Relaxed structures from a DFT study of C2H5 adsorbed on Si-terminated MnP-type RhSi(011) (axes b < a < c)

They can include metastable forms and reference structures, such as a clean host or a free molecule. Learned potentials proposed many of the starting structures, and made any amorphous part.

A slab (C2H5Rh48Si48), relaxed in rev-vdW-DF2 with the first 48 atoms held:
103
Lattice="13.2151 0 0 -5.5688 11.9845 0 0 0 25" pbc="T T F"
Si 12.645 1.027 6
Si 5.431 1.414 6
Si 7.949 4.023 6
Si 0.735 4.41 6
Si 3.253 7.019 6
Si 9.255 7.406 6
Si -1.443 10.016 6
Si 4.559 10.403 6
Rh 10.353 0.718 6.726
Rh 1.421 2.201 6.726
Rh 5.657 3.714 6.726
Rh 9.94 5.197 6.726
Rh 0.961 6.71 6.726
Rh 5.244 8.194 6.726
Rh -3.735 9.707 6.726
Rh 0.548 11.19 6.726
Rh 3.475 0.243 6.992
Rh 7.711 1.756 6.992
Rh -1.221 3.239 6.992
Rh 3.015 4.752 6.992
Rh 7.298 6.235 6.992
Rh -1.681 7.748 6.992
Rh 2.602 9.231 6.992
Rh 6.838 10.744 6.992
Si 3.701 2.543 7.718
Si 9.702 2.93 7.718
Si -0.995 5.539 7.718
Si 5.006 5.926 7.718
Si 7.524 8.535 7.718
Si 0.31 8.922 7.718
Si 2.828 11.531 7.718
Si -4.386 11.918 7.718
Si 0.161 2.173 8.795
Si 6.162 2.559 8.795
Si 8.68 5.169 8.795
Si 1.466 5.556 8.795
Si 3.984 8.165 8.795
Si -3.23 8.552 8.795
Si -0.712 11.161 8.795
Si 5.289 11.548 8.795
Rh 6.848 0.35 9.521
Rh 11.084 1.863 9.521
Rh 2.152 3.346 9.521
Rh 6.388 4.859 9.521
Rh -2.544 6.343 9.521
Rh 1.692 7.856 9.521
Rh 5.975 9.339 9.521
Rh -3.004 10.852 9.521
Rh 4.224 1.395 9.731
Rh 8.437 2.921 9.721
Rh -0.471 4.39 9.709
Rh 3.744 5.916 9.731
Rh 8.048 7.387 9.732
Rh -0.951 8.911 9.732
Rh 3.351 10.382 9.726
Rh 7.565 11.914 9.728
Si 9.133 0.721 10.48
Si 1.925 1.084 10.478
Si 4.426 3.704 10.48
Si 10.451 4.075 10.466
Si -0.269 6.695 10.485
Si 5.753 7.073 10.48
Si 8.25 9.701 10.474
Si 1.055 10.075 10.487
Si 5.624 0.465 11.67
Si 11.644 0.828 11.72
Si 0.916 3.468 11.655
Si 7.008 3.778 11.662
Si 9.443 6.442 11.676
Si 2.31 6.787 11.668
Si 4.737 9.44 11.658
Si -2.376 9.778 11.666
Rh 7.726 1.568 12.232
Rh -1.375 3.177 12.199
Rh 6.832 10.573 12.244
Rh 3.312 0.171 12.252
Rh 3.015 4.577 12.262
Rh 7.138 6.157 12.255
Rh -1.687 7.561 12.262
Rh 2.433 9.155 12.258
Rh 4.137 11.602 12.445
Rh 0.704 1.17 12.49
Rh 5.014 2.639 12.498
Rh 9.225 4.13 12.456
Rh 0.319 5.641 12.507
Rh 4.541 7.159 12.502
Rh 8.837 8.632 12.49
Rh -0.155 10.165 12.507
Si 2.703 2.343 13.036
Si 5.244 4.944 13.039
Si 0.538 7.944 13.045
Si 6.539 8.34 13.034
Si -4.157 10.943 13.022
Si -1.992 5.298 13.056
Si 1.853 11.348 13.066
Si 9.937 1.942 13.32
H 12.379 1.725 15.215
C 10.192 1.81 15.203
H 11.596 0.134 15.263
H 9.336 1.241 15.604
C 11.519 1.171 15.626
H 10.111 2.838 15.6
H 11.619 1.157 16.723

A slab (C2H5Rh48Si48), relaxed in rev-vdW-DF2 with the first 48 atoms held:
103
Lattice="13.2151 0 0 -5.5688 11.9845 0 0 0 25" pbc="T T F"
Si 12.645 1.027 6
Si 5.431 1.414 6
Si 7.949 4.023 6
Si 0.735 4.41 6
Si 3.253 7.019 6
Si 9.255 7.406 6
Si -1.443 10.016 6
Si 4.559 10.403 6
Rh 10.353 0.718 6.726
Rh 1.421 2.201 6.726
Rh 5.657 3.714 6.726
Rh 9.94 5.197 6.726
Rh 0.961 6.71 6.726
Rh 5.244 8.194 6.726
Rh -3.735 9.707 6.726
Rh 0.548 11.19 6.726
Rh 3.475 0.243 6.992
Rh 7.711 1.756 6.992
Rh -1.221 3.239 6.992
Rh 3.015 4.752 6.992
Rh 7.298 6.235 6.992
Rh -1.681 7.748 6.992
Rh 2.602 9.231 6.992
Rh 6.838 10.744 6.992
Si 3.701 2.543 7.718
Si 9.702 2.93 7.718
Si -0.995 5.539 7.718
Si 5.006 5.926 7.718
Si 7.524 8.535 7.718
Si 0.31 8.922 7.718
Si 2.828 11.531 7.718
Si -4.386 11.918 7.718
Si 0.161 2.173 8.795
Si 6.162 2.559 8.795
Si 8.68 5.169 8.795
Si 1.466 5.556 8.795
Si 3.984 8.165 8.795
Si -3.23 8.552 8.795
Si -0.712 11.161 8.795
Si 5.289 11.548 8.795
Rh 6.848 0.35 9.521
Rh 11.084 1.863 9.521
Rh 2.152 3.346 9.521
Rh 6.388 4.859 9.521
Rh -2.544 6.343 9.521
Rh 1.692 7.856 9.521
Rh 5.975 9.339 9.521
Rh -3.004 10.852 9.521
Rh 4.225 1.395 9.731
Rh 8.441 2.918 9.732
Rh -0.472 4.39 9.726
Rh 3.741 5.923 9.728
Rh 8.047 7.387 9.731
Rh -0.955 8.913 9.721
Rh 3.352 10.382 9.71
Rh 7.567 11.909 9.731
Si 9.122 0.703 10.485
Si 1.93 1.08 10.48
Si 4.426 3.709 10.475
Si 10.446 4.082 10.486
Si -0.259 6.714 10.478
Si 5.749 7.076 10.476
Si 8.249 9.696 10.48
Si 1.059 10.067 10.466
Si 5.619 0.45 11.675
Si 11.701 0.795 11.667
Si 0.913 3.447 11.657
Si 7.015 3.786 11.666
Si 9.445 6.459 11.669
Si 2.253 6.822 11.723
Si 4.739 9.46 11.656
Si -2.385 9.77 11.662
Rh 3.007 4.581 12.246
Rh -1.667 7.558 12.229
Rh 2.448 9.171 12.201
Rh 3.314 0.165 12.255
Rh 7.704 1.569 12.262
Rh -1.391 3.163 12.257
Rh 7.135 6.163 12.251
Rh 6.838 10.569 12.262
Rh 0.314 5.61 12.443
Rh 0.718 1.166 12.501
Rh 5.013 2.64 12.49
Rh 9.235 4.172 12.507
Rh 4.527 7.161 12.488
Rh 8.836 8.632 12.5
Rh -0.167 10.123 12.455
Rh 4.141 11.633 12.506
Si 9.929 1.952 13.045
Si 2.715 2.348 13.034
Si 5.232 4.952 13.023
Si 6.525 8.335 13.035
Si -4.149 10.937 13.04
Si -1.972 5.355 13.059
Si 1.829 11.291 13.059
Si 0.541 7.933 13.319
C 0.826 7.834 15.199
H 1.922 7.787 15.327
H 0.494 5.705 15.558
H 0.509 8.81 15.607
H -0.954 6.707 15.786
C 0.138 6.68 15.928
H 0.334 6.719 17.011

A slab (C2H5Rh48Si48), relaxed in rev-vdW-DF2 with the first 48 atoms held:
103
Lattice="13.2151 0 0 -5.5688 11.9845 0 0 0 25" pbc="T T F"
Si 12.645 1.027 6
Si 5.431 1.414 6
Si 7.949 4.023 6
Si 0.735 4.41 6
Si 3.253 7.019 6
Si 9.255 7.406 6
Si -1.443 10.016 6
Si 4.559 10.403 6
Rh 10.353 0.718 6.726
Rh 1.421 2.201 6.726
Rh 5.657 3.714 6.726
Rh 9.94 5.197 6.726
Rh 0.961 6.71 6.726
Rh 5.244 8.194 6.726
Rh -3.735 9.707 6.726
Rh 0.548 11.19 6.726
Rh 3.475 0.243 6.992
Rh 7.711 1.756 6.992
Rh -1.221 3.239 6.992
Rh 3.015 4.752 6.992
Rh 7.298 6.235 6.992
Rh -1.681 7.748 6.992
Rh 2.602 9.231 6.992
Rh 6.838 10.744 6.992
Si 3.701 2.543 7.718
Si 9.702 2.93 7.718
Si -0.995 5.539 7.718
Si 5.006 5.926 7.718
Si 7.524 8.535 7.718
Si 0.31 8.922 7.718
Si 2.828 11.531 7.718
Si -4.386 11.918 7.718
Si 0.161 2.173 8.795
Si 6.162 2.559 8.795
Si 8.68 5.169 8.795
Si 1.466 5.556 8.795
Si 3.984 8.165 8.795
Si -3.23 8.552 8.795
Si -0.712 11.161 8.795
Si 5.289 11.548 8.795
Rh 6.848 0.35 9.521
Rh 11.084 1.863 9.521
Rh 2.152 3.346 9.521
Rh 6.388 4.859 9.521
Rh -2.544 6.343 9.521
Rh 1.692 7.856 9.521
Rh 5.975 9.339 9.521
Rh -3.004 10.852 9.521
Rh 4.231 1.395 9.728
Rh 8.439 2.921 9.709
Rh -0.474 4.391 9.732
Rh 3.745 5.917 9.731
Rh 8.047 7.387 9.731
Rh -0.952 8.912 9.726
Rh 3.353 10.38 9.721
Rh 7.567 11.909 9.731
Si 9.119 0.708 10.465
Si 1.935 1.083 10.475
Si 4.431 3.701 10.476
Si 10.445 4.075 10.484
Si -0.263 6.7 10.487
Si 5.754 7.073 10.48
Si 8.25 9.696 10.479
Si 1.065 10.084 10.482
Si 5.672 0.423 11.723
Si 11.693 0.791 11.675
Si 0.914 3.463 11.667
Si 7.018 3.79 11.656
Si 9.442 6.453 11.668
Si 2.312 6.795 11.67
Si 4.732 9.445 11.662
Si -2.39 9.772 11.658
Rh 3.323 0.164 12.245
Rh 7.719 1.59 12.197
Rh 2.426 9.165 12.233
Rh -1.387 3.154 12.261
Rh 3.019 4.574 12.251
Rh 7.14 6.161 12.262
Rh -1.678 7.562 12.259
Rh 6.835 10.566 12.254
Rh -0.175 10.138 12.447
Rh 0.718 1.165 12.491
Rh 5.023 2.63 12.49
Rh 9.241 4.164 12.506
Rh 0.329 5.641 12.507
Rh 4.541 7.157 12.499
Rh 8.838 8.633 12.501
Rh 4.117 11.605 12.455
Si 9.905 1.924 13.05
Si 2.722 2.339 13.023
Si 5.245 4.936 13.036
Si -1.978 5.333 13.045
Si 6.534 8.337 13.039
Si -4.147 10.942 13.034
Si 0.555 7.96 13.066
Si 1.834 11.333 13.323
C 1.557 11.468 15.204
H 0.498 11.755 15.341
H 7.929 1.477 15.591
H 1.656 10.44 15.593
H 9.11 0.17 15.82
C 8.051 0.444 15.953
H 7.838 0.438 17.033

A slab (C2H5Rh48Si48), relaxed in rev-vdW-DF2 with the first 48 atoms held:
103
Lattice="13.2151 0 0 -5.5688 11.9845 0 0 0 25" pbc="T T F"
Si 12.645 1.027 6
Si 5.431 1.414 6
Si 7.949 4.023 6
Si 0.735 4.41 6
Si 3.253 7.019 6
Si 9.255 7.406 6
Si -1.443 10.016 6
Si 4.559 10.403 6
Rh 10.353 0.718 6.726
Rh 1.421 2.201 6.726
Rh 5.657 3.714 6.726
Rh 9.94 5.197 6.726
Rh 0.961 6.71 6.726
Rh 5.244 8.194 6.726
Rh -3.735 9.707 6.726
Rh 0.548 11.19 6.726
Rh 3.475 0.243 6.992
Rh 7.711 1.756 6.992
Rh -1.221 3.239 6.992
Rh 3.015 4.752 6.992
Rh 7.298 6.235 6.992
Rh -1.681 7.748 6.992
Rh 2.602 9.231 6.992
Rh 6.838 10.744 6.992
Si 3.701 2.543 7.718
Si 9.702 2.93 7.718
Si -0.995 5.539 7.718
Si 5.006 5.926 7.718
Si 7.524 8.535 7.718
Si 0.31 8.922 7.718
Si 2.828 11.531 7.718
Si -4.386 11.918 7.718
Si 0.161 2.173 8.795
Si 6.162 2.559 8.795
Si 8.68 5.169 8.795
Si 1.466 5.556 8.795
Si 3.984 8.165 8.795
Si -3.23 8.552 8.795
Si -0.712 11.161 8.795
Si 5.289 11.548 8.795
Rh 6.848 0.35 9.521
Rh 11.084 1.863 9.521
Rh 2.152 3.346 9.521
Rh 6.388 4.859 9.521
Rh -2.544 6.343 9.521
Rh 1.692 7.856 9.521
Rh 5.975 9.339 9.521
Rh -3.004 10.852 9.521
Rh 4.224 1.394 9.731
Rh 8.44 2.92 9.726
Rh -0.47 4.388 9.721
Rh 3.744 5.917 9.732
Rh 8.053 7.387 9.728
Rh -0.953 8.913 9.709
Rh 3.349 10.383 9.732
Rh 7.568 11.909 9.731
Si 9.129 0.708 10.487
Si 1.931 1.081 10.48
Si 4.426 3.704 10.48
Si 10.457 4.092 10.481
Si -0.272 6.7 10.466
Si 5.758 7.076 10.474
Si 8.254 9.693 10.477
Si 1.052 10.067 10.485
Si 5.619 0.461 11.668
Si 11.704 0.803 11.67
Si 0.91 3.453 11.662
Si 7.001 3.78 11.658
Si 9.496 6.415 11.72
Si 2.3 6.784 11.676
Si 4.736 9.456 11.666
Si -2.373 9.783 11.655
Rh -1.397 3.174 12.233
Rh 7.146 6.157 12.245
Rh -1.672 7.583 12.198
Rh 3.317 0.169 12.262
Rh 7.714 1.571 12.258
Rh 3.012 4.574 12.255
Rh 2.436 9.146 12.262
Rh 6.842 10.566 12.252
Rh 9.215 4.147 12.446
Rh 0.717 1.165 12.498
Rh 5.015 2.641 12.502
Rh 0.295 5.613 12.456
Rh 4.541 7.158 12.491
Rh 8.847 8.622 12.49
Rh -0.151 10.157 12.507
Rh 4.152 11.633 12.508
Si 2.711 2.345 13.04
Si 5.245 4.95 13.034
Si 6.544 8.332 13.023
Si -4.147 10.929 13.036
Si 1.845 11.326 13.045
Si 9.947 1.968 13.066
Si 0.512 7.917 13.056
Si -1.99 5.336 13.32
C -2.213 5.516 15.202
H -3.162 7.489 15.214
H 8.905 6.138 15.262
H 10.821 4.505 15.605
H -1.239 5.852 15.599
C 9.886 6.48 15.626
H 9.834 6.566 16.722

A slab (C2H5Rh48Si48), relaxed in rev-vdW-DF2 with the first 48 atoms held:
103
Lattice="13.2151 0 0 -5.5688 11.9845 0 0 0 25" pbc="T T F"
Si 12.645 1.027 6
Si 5.431 1.414 6
Si 7.949 4.023 6
Si 0.735 4.41 6
Si 3.253 7.019 6
Si 9.255 7.406 6
Si -1.443 10.016 6
Si 4.559 10.403 6
Rh 10.353 0.718 6.726
Rh 1.421 2.201 6.726
Rh 5.657 3.714 6.726
Rh 9.94 5.197 6.726
Rh 0.961 6.71 6.726
Rh 5.244 8.194 6.726
Rh -3.735 9.707 6.726
Rh 0.548 11.19 6.726
Rh 3.475 0.243 6.992
Rh 7.711 1.756 6.992
Rh -1.221 3.239 6.992
Rh 3.015 4.752 6.992
Rh 7.298 6.235 6.992
Rh -1.681 7.748 6.992
Rh 2.602 9.231 6.992
Rh 6.838 10.744 6.992
Si 3.701 2.543 7.718
Si 9.702 2.93 7.718
Si -0.995 5.539 7.718
Si 5.006 5.926 7.718
Si 7.524 8.535 7.718
Si 0.31 8.922 7.718
Si 2.828 11.531 7.718
Si -4.386 11.918 7.718
Si 0.161 2.173 8.795
Si 6.162 2.559 8.795
Si 8.68 5.169 8.795
Si 1.466 5.556 8.795
Si 3.984 8.165 8.795
Si -3.23 8.552 8.795
Si -0.712 11.161 8.795
Si 5.289 11.548 8.795
Rh 6.848 0.35 9.521
Rh 11.084 1.863 9.521
Rh 2.152 3.346 9.521
Rh 6.388 4.859 9.521
Rh -2.544 6.343 9.521
Rh 1.692 7.856 9.521
Rh 5.975 9.339 9.521
Rh -3.004 10.852 9.521
Rh 4.231 1.395 9.728
Rh 8.439 2.921 9.71
Rh -0.474 4.391 9.732
Rh 3.744 5.916 9.731
Rh 8.047 7.386 9.731
Rh -0.952 8.912 9.726
Rh 3.353 10.38 9.721
Rh 7.567 11.909 9.732
Si 9.12 0.709 10.467
Si 1.935 1.083 10.475
Si 4.431 3.701 10.476
Si 10.445 4.075 10.485
Si -0.263 6.7 10.486
Si 5.754 7.073 10.48
Si 8.249 9.696 10.48
Si 1.065 10.085 10.478
Si 5.673 0.424 11.723
Si 11.693 0.792 11.676
Si 0.914 3.463 11.666
Si 7.019 3.79 11.656
Si 9.442 6.453 11.668
Si 2.314 6.793 11.669
Si 4.733 9.445 11.662
Si -2.391 9.772 11.658
Rh 3.324 0.164 12.246
Rh 7.722 1.591 12.201
Rh 2.425 9.165 12.23
Rh -1.387 3.154 12.262
Rh 3.019 4.574 12.251
Rh 7.14 6.161 12.262
Rh -1.677 7.562 12.257
Rh 6.836 10.566 12.255
Rh -0.177 10.139 12.443
Rh 0.719 1.165 12.491
Rh 5.023 2.629 12.488
Rh 9.241 4.164 12.507
Rh 0.329 5.64 12.507
Rh 4.541 7.157 12.5
Rh 8.838 8.633 12.502
Rh 4.119 11.605 12.456
Si 2.722 2.338 13.024
Si 5.246 4.936 13.035
Si -1.977 5.334 13.045
Si 6.535 8.337 13.04
Si -4.147 10.942 13.034
Si 9.906 1.924 13.058
Si 0.556 7.959 13.058
Si 1.835 11.324 13.318
C 1.626 11.54 15.199
H 6.664 0.516 15.327
H -0.123 10.281 15.558
H 2.643 11.694 15.601
H 1.426 9.449 15.804
C 0.905 10.41 15.934
H 0.843 10.614 17.015
